Relaxed structures from a DFT study of the aqueous equilibrium [Fe(H2O)6]³⁺ + C2H3N4⁻ ⇌ [Fe(C2H4N4)(OH)(H2O)4]²⁺ + H2O; ligand, in any protonation state: 3-amino-1,2,4-triazole

They can include metastable forms and fragments. Learned potentials proposed many of the starting structures.

A dissolved species (2 C, 1 Fe, 13 H, 4 N and 5 O atoms, charge +2, sextet), relaxed in B3LYP-D4 in a continuum of water:
25
pbc="F F F"
Fe -0.363 -0.906 -0.491
C 1.793 2.283 0.983
N 0.598 2.651 1.545
C -0.311 1.707 1.182
N -1.602 1.695 1.506
N 0.33 0.799 0.427
N 1.654 1.178 0.311
H 2.713 2.852 1.098
H -1.982 2.39 2.141
H -2.16 0.888 1.215
O -0.855 0.073 -2.303
O -2.058 -0.815 0.229
O 0.408 -2.209 0.991
O 1.629 -0.939 -1.318
O -0.664 -2.683 -1.628
H 0.421 3.474 2.122
H -1.531 0.768 -2.224
H -0.11 0.474 -2.782
H -2.8 -1.313 -0.148
H 1.353 -2.104 1.197
H -0.059 -2.183 1.843
H 2.145 -1.753 -1.197
H 2.108 -0.217 -0.84
H -0.434 -2.629 -2.571
H -0.223 -3.481 -1.29

A dissolved species (2 C, 1 Fe, 13 H, 4 N and 5 O atoms, charge +2, sextet), relaxed in B3LYP-D4 in a continuum of water:
25
pbc="F F F"
Fe -0.338 -0.841 -0.503
C 1.765 2.329 1.089
N 0.577 2.63 1.701
C -0.315 1.681 1.306
N -1.588 1.595 1.688
N 0.327 0.841 0.478
N 1.638 1.264 0.354
H 2.673 2.915 1.217
H -2.008 2.324 2.256
H -2.162 0.86 1.265
O -0.594 0.161 -2.347
O -2.098 -0.655 0.016
O 0.193 -2.154 1.071
O 1.742 -1.001 -1.052
O -0.58 -2.651 -1.605
H 0.393 3.411 2.331
H 0.062 -0.014 -3.043
H -1.468 0.073 -2.765
H -2.716 -1.403 -0.003
H 1.144 -2.209 1.269
H -0.248 -1.97 1.918
H 1.948 -1.064 -1.999
H 2.152 -0.163 -0.721
H -0.503 -2.574 -2.571
H 0.004 -3.385 -1.347

A dissolved species (2 C, 1 Fe, 13 H, 4 N and 5 O atoms, charge +2, sextet), relaxed in B3LYP-D4 in a continuum of water:
25
pbc="F F F"
Fe -0.95 0.994 0.17
C 1.475 -2.457 -0.788
N 2.38 -1.843 -0.003
C 1.82 -0.668 0.448
N 2.409 0.211 1.245
N 0.587 -0.568 -0.057
N 0.415 -1.69 -0.811
H 1.601 -3.407 -1.303
H 3.351 0.053 1.588
H 1.861 1.042 1.507
O -1.788 -0.361 1.624
O -2.431 2.118 0.129
O 0.227 1.903 1.316
O -0.162 1.703 -1.712
O -1.987 -0.455 -1.236
H -2.528 0.024 2.123
H -3.189 1.864 -0.421
H -0.068 2.755 1.674
H -0.484 2.588 -1.952
H -2.207 -0.066 -2.098
H -0.479 -1.812 -1.301
H -2.82 -0.813 -0.887
H 0.807 1.754 -1.762
H -1.157 -0.676 2.293
H 3.316 -2.192 0.215

A dissolved species (2 C, 1 Fe, 13 H, 4 N and 5 O atoms, charge +2, sextet), relaxed in B3LYP-D4 in a continuum of water:
25
pbc="F F F"
Fe 0.726 0.529 0.372
C -0.585 -2.072 1.307
N -0.42 -1.199 0.257
C -1.134 -1.747 -0.753
N -1.302 -1.244 -1.984
N -1.687 -2.882 -0.288
N -1.344 -3.095 1.019
H -0.128 -1.918 2.282
H -0.644 -0.529 -2.291
H -1.734 -1.827 -2.696
O 1.611 2.484 0.467
O 2.321 -0.302 0.74
O 0.988 0.62 -1.728
O -1.067 1.681 -0.024
O 0.174 0.834 2.374
H 3.113 0.221 0.944
H 2.072 2.77 -0.34
H -1.85 1.225 -0.376
H 0.897 0.904 3.02
H 0.792 1.47 -2.159
H -2.281 -3.537 -0.793
H 1.026 3.221 0.713
H -0.436 1.57 2.555
H -0.966 2.487 -0.557
H 1.858 0.336 -2.059

A dissolved species (2 C, 1 Fe, 13 H, 4 N and 5 O atoms, charge +2, sextet), relaxed in B3LYP-D4 in a continuum of water:
25
pbc="F F F"
Fe -0.258 0.443 -1.15
C 1.09 -0.004 2.902
N -0.13 -0.545 3.071
C -0.771 -0.533 1.851
N -1.988 -0.994 1.61
N 0.051 0.016 0.952
N 1.185 0.326 1.639
H 1.852 0.13 3.668
H -2.561 -1.375 2.357
H -2.337 -0.893 0.647
O -2.001 -0.267 -1.116
O 1.928 0.831 -1.007
O -0.481 2.292 -1.034
O 0.498 -1.605 -1.511
O -0.032 0.509 -3.291
H -0.507 -0.905 3.95
H 1.975 0.737 1.131
H -2.711 0.37 -1.297
H 2.522 0.199 -1.444
H 2.183 1.707 -1.34
H -1.392 2.61 -0.94
H 1.226 -1.905 -0.943
H -0.199 -2.275 -1.411
H 0.341 1.338 -3.634
H 0.516 -0.203 -3.66

A dissolved species (2 C, 1 Fe, 11 H, 4 N and 4 O atoms, charge +2, sextet), relaxed in B3LYP-D4 in a continuum of water:
22
pbc="F F F"
Fe -1.147 0.276 -0.098
C 2.656 -0.978 -0.846
N 2.872 -0.652 0.468
C 1.695 -0.18 0.955
N 1.473 0.254 2.19
N 0.798 -0.227 -0.052
N 1.425 -0.734 -1.179
H 3.427 -1.384 -1.498
H 2.202 0.207 2.895
H 0.524 0.545 2.435
O -0.974 -0.136 -2.178
O -2.389 -1.331 0.006
O -1.645 2.134 -0.788
O -1.342 0.756 1.655
H 3.747 -0.743 0.985
H -1.616 -0.724 -2.61
H -0.078 -0.541 -2.287
H -2.761 -1.752 -0.789
H -3.055 -1.384 0.713
H -1.942 2.25 -1.707
H -2.155 2.744 -0.228
H -1.713 1.6 1.96

A dissolved species (2 C, 1 Fe, 13 H, 4 N and 5 O atoms, charge +2, sextet), relaxed in B3LYP-D4 in a continuum of water:
25
pbc="F F F"
Fe 1.066 -0.554 0.544
C -2.252 -0.581 -1.973
N -2.577 0.627 -1.417
C -1.604 0.91 -0.507
N -1.579 1.993 0.279
N -0.721 -0.094 -0.521
N -1.147 -1.028 -1.453
H -2.849 -1.074 -2.737
H -2.222 2.758 0.098
H -0.727 2.176 0.807
O 2.088 0.259 -1.124
O 2.609 -1.101 1.387
O 0.785 -2.418 -0.365
O -0.19 -1.049 2.16
O 1.103 1.446 1.31
H -3.388 1.204 -1.638
H 2.973 -0.103 -1.299
H 1.621 0.274 -1.976
H 3.215 -0.457 1.787
H 1.552 -2.784 -0.836
H 0.06 -2.268 -1.035
H -1.035 -0.579 2.259
H 0.219 -1.074 3.042
H 1.2 1.509 2.276
H 1.801 2.008 0.931

A dissolved species with 12 outer waters (2 C, 1 Fe, 37 H, 4 N and 17 O atoms, charge +2, sextet), relaxed in B3LYP-D4 in a continuum of water:
61
pbc="F F F"
Fe -0.681 0.582 -0.261
C 1.21 4.259 0.173
N 0.142 4.554 0.976
C -0.654 3.452 0.964
N -1.82 3.322 1.606
N -0.079 2.53 0.178
N 1.099 3.057 -0.314
H 2.028 4.95 -0.017
H -2.113 4.019 2.282
H -2.27 2.404 1.571
O -1.657 1.218 -2.007
O -2.313 0.629 0.711
O 0.35 -0.12 1.347
O 1.192 0.643 -1.415
O -0.863 -1.367 -0.948
H -0.033 5.443 1.493
H -2.459 0.662 -2.221
H -1.082 1.147 -2.808
H -3.114 0.752 0.177
H 1.315 0.039 1.499
H 0.138 -1.01 1.755
H 1.89 -0.005 -1.124
H 1.541 1.546 -1.207
H -1.097 -1.461 -1.909
H -0.086 -1.983 -0.815
O -1.311 -1.743 -3.604
H -0.723 -2.538 -3.622
H -0.762 -0.994 -3.922
O -3.611 -0.498 -2.656
H -4.223 -0.213 -3.352
H -2.971 -1.097 -3.099
O 2.959 -0.122 2.012
H 3.441 0.646 2.353
H 2.769 -0.712 2.79
O 1.172 -3.052 -0.794
H 1.951 -2.471 -0.628
H 1.074 -3.656 -0.025
O 0.159 0.6 -3.947
H 0.782 0.603 -3.185
H 0.56 1.146 -4.64
O 0.519 -4.699 1.334
H 1.181 -5.185 1.851
H -0.133 -5.366 1.067
O -2.818 -1.444 2.403
H -2.652 -0.692 1.774
H -3.445 -2.021 1.941
O 0.376 -3.884 -3.304
H 0.757 -3.634 -2.429
H 1.132 -3.926 -3.909
O -0.409 6.891 2.388
H 0.271 7.144 3.033
H -0.518 7.677 1.828
O 3.052 -1.094 -0.512
H 3.927 -1.123 -0.929
H 3.19 -0.776 0.414
O -0.268 -2.349 2.601
H -0.108 -3.202 2.14
H -1.243 -2.172 2.584
O 2.121 -1.837 3.934
H 2.007 -1.465 4.822
H 1.209 -2.002 3.603

A dissolved species (1 Fe, 12 H and 6 O atoms, charge +3, sextet), relaxed in B3LYP-D4 in a continuum of water:
19
pbc="F F F"
Fe -0.07 -0.014 0.061
O 1.264 -0.184 1.585
O 0.984 1.566 -0.678
O -1.416 0.195 -1.448
O -1.204 1.24 1.191
O 1.054 -1.29 -1.05
O -1.121 -1.592 0.79
H 1.339 0.536 2.236
H 2.164 -0.505 1.394
H 1.933 1.644 -0.472
H 0.864 1.819 -1.612
H -1.997 0.977 -1.464
H -1.139 0.014 -2.364
H -0.875 2.136 1.382
H -1.617 0.897 2.004
H 0.701 -2.167 -1.287
H 1.559 -0.954 -1.812
H -1.754 -2.056 0.213
H -0.669 -2.262 1.334

A dissolved species (1 Fe, 14 H and 7 O atoms, charge +3, sextet), relaxed in B3LYP-D4 in a continuum of water:
22
pbc="F F F"
Fe -0.009 -0.099 -0.031
O -0.648 1.633 1.085
O 0.6 -0.83 -1.933
O -1.819 0.097 -0.993
O -1.299 -0.895 1.499
O 1.771 0.105 0.966
O 0.476 -2.166 0.191
O 0.776 1.658 -1.041
H -0.101 2.41 0.875
H -0.648 1.549 2.054
H 0.465 -0.253 -2.705
H 0.241 -1.701 -2.176
H -1.825 0.246 -1.955
H -2.47 0.71 -0.605
H -2.146 -0.427 1.612
H -0.898 -0.929 2.386
H 1.976 0.962 1.379
H 2.049 -0.592 1.587
H 0.279 -2.575 1.051
H 1.378 -2.442 -0.05
H 0.199 2.002 -1.746
H 1.652 1.538 -1.448

A dissolved species (1 Fe, 12 H and 6 O atoms, charge +3, sextet), relaxed in B3LYP-D4 in a continuum of water:
19
pbc="F F F"
Fe -0.013 0.006 0.014
O -0.373 1.971 -0.374
O 0.104 0.386 2.013
O 1.978 0.423 -0.09
O 0.003 -0.586 -1.938
O 0.219 -1.956 0.513
O -2.037 -0.241 -0.015
H 0.364 2.524 -0.693
H 2.555 0.105 0.628
H -0.691 -0.243 -2.53
H -0.053 1.301 2.309
H 0.463 -2.59 -0.186
H -2.607 0.461 0.351
H 0.719 -2.197 1.314
H -2.394 -1.093 0.295
H 2.461 0.305 -0.927
H 0.837 -0.599 -2.442
H -0.366 -0.203 2.632
H -1.168 2.226 -0.876

A dissolved species with 12 outer waters (1 Fe, 36 H and 18 O atoms, charge +3, sextet), relaxed in B3LYP-D4 in a continuum of water:
55
pbc="F F F"
Fe 0.044 0.169 -0.331
O 0.118 0.638 -2.297
O -2.024 0.147 -0.39
O -0.056 2.171 0.123
O -0.027 -0.255 1.681
O 2.06 0.184 -0.236
O 0.054 -1.784 -0.861
H 0.164 2.352 1.073
H -2.408 -0.709 -0.049
H 2.504 0.956 0.241
H -0.922 -0.303 2.125
H -0.213 -2.475 -0.194
H -0.726 0.633 -2.816
H -2.444 0.869 0.171
H -0.414 -2.01 -1.724
H 2.528 -0.656 0.016
H 0.811 1.201 -2.736
H 0.503 -1.042 1.999
H 0.555 2.762 -0.405
O -2.442 -0.349 2.808
H -2.824 -1.059 2.239
H -2.533 -0.645 3.726
O 3.272 -2.113 0.502
H 3.256 -2.798 -0.187
H 4.207 -2.021 0.749
O -3.153 1.846 1.296
H -2.599 2.623 1.471
H -2.974 1.227 2.039
O -2.968 -2.074 0.778
H -3.756 -2.56 0.492
H -2.24 -2.734 0.864
O 1.767 3.651 -1.126
H 1.933 3.232 -2.003
H 1.629 4.596 -1.292
O -1.264 -2.353 -3.071
H -1.722 -1.507 -3.276
H -0.688 -2.523 -3.833
O 2.033 2.144 -3.404
H 2.876 1.677 -3.524
H 1.829 2.534 -4.27
O 3.093 2.292 0.936
H 2.455 2.395 1.673
H 2.777 2.926 0.257
O -0.674 -3.564 0.996
H -0.558 -4.504 0.791
H 0.024 -3.328 1.653
O 1.335 -2.407 2.414
H 2.129 -2.393 1.826
H 1.659 -2.509 3.322
O -2.358 0.195 -3.164
H -2.608 0.283 -2.22
H -3.003 0.703 -3.679
O 0.862 2.259 2.659
H 0.506 2.692 3.45
H 0.613 1.316 2.721

A dissolved species with 12 outer waters (2 C, 27 H, 4 N and 12 O atoms, charge -1, singlet), relaxed in B3LYP-D4 in a continuum of water:
45
pbc="F F F"
C -1.919 -0.968 1.436
N -2.47 -0.678 0.23
C -1.732 0.38 -0.173
N -1.872 0.984 -1.416
N -0.789 0.723 0.705
N -0.909 -0.171 1.752
H -2.256 -1.786 2.074
H -1.516 1.939 -1.445
H -2.82 0.935 -1.787
O 2.55 -2.527 2.843
H 3.479 -2.292 2.703
H 2.137 -2.485 1.947
O 2.191 -0.588 -1.383
H 1.414 -0.605 -1.988
H 2.108 0.269 -0.898
O 1.115 4.336 -0.239
H 1.787 4.866 0.215
H 1.427 3.398 -0.156
O -4.746 -1.666 -0.984
H -5.477 -1.118 -0.663
H -3.935 -1.3 -0.529
O 1.089 -2.202 0.525
H 0.506 -1.58 1.001
H 1.555 -1.634 -0.145
O -0.17 -0.795 -2.901
H -0.747 -0.097 -2.504
H -0.458 -1.615 -2.432
O 2.863 1.604 2.608
H 2.241 0.948 3.024
H 3.734 1.182 2.645
O -1.048 3.516 1.422
H -0.954 2.556 1.226
H -0.337 3.925 0.884
O -0.998 -2.901 -1.268
H -1.709 -2.365 -0.869
H -0.256 -2.795 -0.631
O 1.113 -0.205 3.639
H 0.35 -0.202 2.992
H 1.603 -1.034 3.443
O 1.717 1.692 0.099
H 2.2 1.659 0.96
H 0.796 1.375 0.327
O -0.63 -0.978 -5.611
H -0.447 -0.911 -4.642
H 0.22 -0.789 -6.035

A dissolved species (2 C, 1 Fe, 13 H, 4 N and 5 O atoms, charge +2, sextet), relaxed in B3LYP-D4 in a continuum of water:
25
pbc="F F F"
Fe 0.807 -0.702 0.955
C -2.919 0.079 -0.968
N -2.279 1.012 -1.699
C -0.959 1.026 -1.304
N -0.026 1.827 -1.8
N -0.796 0.111 -0.347
N -2.027 -0.448 -0.169
H -3.973 -0.184 -1.032
H -0.243 2.474 -2.551
H 0.927 1.732 -1.444
O -0.608 -1.752 1.626
O 0.447 1.07 2.13
O 2.251 -1.288 1.967
O 1.283 -1.913 -0.765
O 2.093 0.746 -0.162
H -2.704 1.603 -2.416
H -2.103 -1.185 0.549
H -0.403 -2.384 2.331
H 0.898 1.055 2.991
H -0.487 1.255 2.325
H 3.121 -0.89 1.807
H 0.516 -2.279 -1.238
H 1.848 -2.676 -0.555
H 2.523 1.394 0.421
H 2.814 0.315 -0.651

A dissolved species (2 C, 1 Fe, 13 H, 4 N and 5 O atoms, charge +2, sextet), relaxed in B3LYP-D4 in a continuum of water:
25
pbc="F F F"
Fe 0.361 -0.854 0.46
C -0.242 2.642 -1.64
N -1.521 2.548 -1.155
C -1.567 1.42 -0.396
N -2.636 0.948 0.244
N -0.346 0.862 -0.427
N 0.475 1.644 -1.217
H 0.098 3.448 -2.286
H -2.508 0.125 0.838
H -3.496 1.486 0.276
O -0.181 -2.104 -1.161
O -1.167 -1.181 1.442
O 1.461 -2.566 1.102
O 1.345 0.188 2.015
O 2.102 -0.414 -0.734
H -2.29 3.195 -1.327
H 0.277 -1.924 -2
H -1.131 -2.115 -1.368
H -1.365 -2.064 1.793
H 2.246 -2.388 1.647
H 1.756 -3.164 0.395
H 1.136 -0.105 2.919
H 2.313 0.254 1.966
H 2.955 -0.365 -0.273
H 1.924 0.483 -1.113

A dissolved species (2 C, 1 Fe, 13 H, 4 N and 5 O atoms, charge +2, sextet), relaxed in B3LYP-D4 in a continuum of water:
25
pbc="F F F"
Fe 0.936 -0.228 -0.359
C -2.977 0.91 0.247
N -2.762 0.45 1.521
C -1.476 0.011 1.563
N -0.861 -0.52 2.618
N -0.94 0.209 0.347
N -1.902 0.775 -0.469
H -3.925 1.326 -0.09
H 0.109 -0.82 2.506
H -1.347 -0.641 3.5
O 0.055 0.359 -2.243
O 1.684 -0.848 1.213
O 0.379 -2.187 -0.926
O 1.534 1.797 -0.081
O 2.707 -0.359 -1.528
H -3.434 0.436 2.289
H -0.833 0.718 -1.993
H 0.512 1.061 -2.735
H 2.305 -0.28 1.698
H 1.008 -2.889 -0.685
H 0.175 -2.316 -1.868
H 2.262 2.094 -0.653
H 0.835 2.468 -0.169
H 3.359 -1.012 -1.221
H 2.599 -0.512 -2.482

A dissolved species (2 C, 1 Fe, 13 H, 4 N and 5 O atoms, charge +2, sextet), relaxed in B3LYP-D4 in a continuum of water:
25
pbc="F F F"
Fe -0.278 -0.355 -1.177
C -0.257 0.243 3.076
N -0.028 1.522 2.725
C 0.029 1.58 1.35
N 0.248 2.668 0.628
N -0.17 0.35 0.87
N -0.339 -0.444 1.964
H -0.353 -0.145 4.088
H 0.259 2.549 -0.394
H 0.384 3.571 1.07
O 1.908 -0.663 -1.003
O -0.275 -2.31 -0.11
O 0.077 -1.457 -2.991
O -2.128 -0.557 -1.312
O 0.071 1.36 -1.869
H 0.086 2.306 3.371
H -0.483 -1.45 1.829
H 2.403 0.171 -1.06
H 2.218 -1.09 -0.187
H -1.028 -2.873 -0.354
H 0.514 -2.869 -0.206
H 0.959 -1.864 -3.042
H -0.557 -2.172 -3.162
H -2.609 0.189 -1.704
H -0.647 1.74 -2.399

A dissolved species (2 C, 1 Fe, 13 H, 4 N and 5 O atoms, charge +2, sextet), relaxed in B3LYP-D4 in a continuum of water:
25
pbc="F F F"
Fe -0.036 -1.308 0.964
C -0.362 1.817 -0.09
N -0.128 2.521 -1.236
C 0.386 1.659 -2.156
N 0.747 1.945 -3.395
N 0.446 0.475 -1.535
N -0.018 0.573 -0.253
H -0.775 2.246 0.819
H 1.119 1.221 -4.004
H 0.649 2.892 -3.754
O 0.714 -2.037 -0.6
O -2.102 -1.418 0.337
O 1.783 -0.508 1.808
O -0.918 0.08 2.427
O -0.122 -2.765 2.113
H -0.308 3.515 -1.386
H 0.774 -0.441 -1.863
H 0.923 -2.984 -0.586
H -2.529 -2.248 0.61
H -2.238 -1.361 -0.624
H 2.392 -0.103 1.167
H 2.309 -1.174 2.282
H -1.822 -0.143 2.702
H -0.407 0.176 3.248
H -0.476 -2.631 3.006

A dissolved species (2 C, 1 Fe, 13 H, 4 N and 5 O atoms, charge +2, sextet), relaxed in B3LYP-D4 in a continuum of water:
25
pbc="F F F"
Fe -1.16 -0.633 -0.694
C 1.891 -0.362 0.481
N 2.742 0.653 0.812
C 2.096 1.83 0.585
N 2.571 3.047 0.783
N 0.887 1.484 0.124
N 0.76 0.126 0.062
H 2.135 -1.419 0.562
H 3.518 3.18 1.131
H 2.002 3.862 0.57
O -0.615 -1.109 -2.411
O -1.81 -0.57 1.419
O -3.096 -1.535 -0.914
O -0.384 -2.546 0.015
O -1.702 1.167 -0.837
H 3.695 0.554 1.168
H 0.088 2.06 -0.166
H -0.697 -0.426 -3.095
H -2.132 0.308 1.682
H -1.149 -0.815 2.087
H -3.123 -2.294 -1.52
H -3.499 -1.84 -0.084
H -0.916 -3.014 0.679
H -0.229 -3.188 -0.699
H -1.871 1.479 -1.74

A dissolved species (2 C, 1 Fe, 13 H, 4 N and 5 O atoms, charge +2, sextet), relaxed in B3LYP-D4 in a continuum of water:
25
pbc="F F F"
Fe -0.238 -0.114 -0.943
C 1.058 -0.443 2.958
N 0.612 0.849 3.067
C 0.117 1.194 1.847
N -0.435 2.363 1.527
N 0.269 0.135 1.035
N 0.862 -0.887 1.752
H 1.507 -0.995 3.78
H -0.698 2.509 0.549
H -0.423 3.136 2.183
O -0.756 1.635 -1.22
O -2.177 -0.821 -0.479
O 0.358 -2.147 -0.542
O 1.744 0.195 -1.614
O -0.663 -0.821 -2.916
H 0.641 1.438 3.898
H -1.401 1.876 -1.904
H -2.914 -0.373 -0.929
H -2.325 -1.775 -0.598
H 1.026 -2.537 -1.129
H 0.749 -2.119 0.366
H 1.857 0.862 -2.312
H 2.244 -0.588 -1.9
H -1.118 -1.679 -2.967
H 0.105 -0.892 -3.509

A dissolved species (2 C, 1 Fe, 13 H, 4 N and 5 O atoms, charge +2, sextet), relaxed in B3LYP-D4 in a continuum of water:
25
pbc="F F F"
Fe 0.676 -0.397 -0.559
C -2.256 2.05 0.992
N -2.239 1.173 2.045
C -1.304 0.23 1.751
N -0.961 -0.802 2.521
N -0.781 0.538 0.553
N -1.393 1.688 0.09
H -2.911 2.918 0.942
H -1.463 -0.994 3.382
H -0.282 -1.469 2.147
O -0.723 -1.335 -1.84
O 2.244 0.737 0.294
O 0.851 -1.836 0.581
O 0.439 1.331 -1.821
O 2.121 -0.996 -2.022
H -2.816 1.215 2.885
H -0.732 -1.053 -2.77
H -0.69 -2.307 -1.85
H 2.692 1.368 -0.295
H 2.945 0.229 0.736
H 1.599 -2.452 0.527
H 0.246 1.166 -2.758
H -0.343 1.806 -1.443
H 2.034 -1.911 -2.338
H 3.049 -0.896 -1.749

A dissolved species with 12 outer waters (2 C, 1 Fe, 37 H, 4 N and 17 O atoms, charge +2, sextet), relaxed in B3LYP-D4 in a continuum of water:
61
pbc="F F F"
Fe -0.193 -0.031 0.518
C -3.966 1.175 1.824
N -3.801 0.143 2.703
C -2.553 -0.346 2.478
N -2.002 -1.4 3.096
N -1.988 0.375 1.501
N -2.898 1.332 1.092
H -4.87 1.777 1.765
H -1 -1.545 2.943
H -2.433 -1.759 3.942
O -1.155 0.893 -1.151
O 0.623 -0.897 1.982
O -0.978 -1.806 -0.2
O 0.557 1.894 1.013
O 1.494 -0.272 -0.735
H -4.491 -0.208 3.403
H -1.949 1.372 -0.851
H -0.619 1.528 -1.701
H 0.968 -0.283 2.667
H -0.473 -2.642 0.033
H -1.076 -1.838 -1.19
H 1.306 2.167 0.413
H -0.126 2.62 0.937
H 2.029 -1.041 -0.428
H 1.339 -0.363 -1.718
O 2.525 -2.334 0.746
H 3.398 -2.394 1.161
H 1.934 -1.861 1.391
O 0.41 -4.038 0.188
H 0.42 -4.295 -0.765
H 1.287 -3.633 0.359
O -1.395 3.686 0.714
H -1.534 4.291 1.458
H -2.094 2.995 0.805
O -0.989 -2.035 -2.884
H -0.335 -1.346 -3.169
H -1.784 -1.9 -3.422
O 2.456 2.375 -0.795
H 3.332 2.808 -0.641
H 2.606 1.413 -0.857
O 2.936 -0.927 -5.112
H 3.81 -0.559 -4.904
H 2.764 -0.645 -6.025
O 0.97 -0.248 -3.342
H 0.799 0.717 -3.374
H 1.687 -0.445 -3.994
O 4.807 3.694 -0.365
H 5.531 3.434 -0.957
H 5.163 3.556 0.528
O 0.181 -4.522 -2.526
H 1.011 -4.558 -3.025
H -0.222 -3.653 -2.758
O -5.667 -0.764 4.55
H -5.383 -0.685 5.475
H -5.898 -1.7 4.444
O 1.524 1.276 3.562
H 0.906 1.543 4.258
H 1.187 1.703 2.744
O 0.47 2.39 -2.662
H 0.209 3.227 -3.073
H 1.235 2.586 -2.069
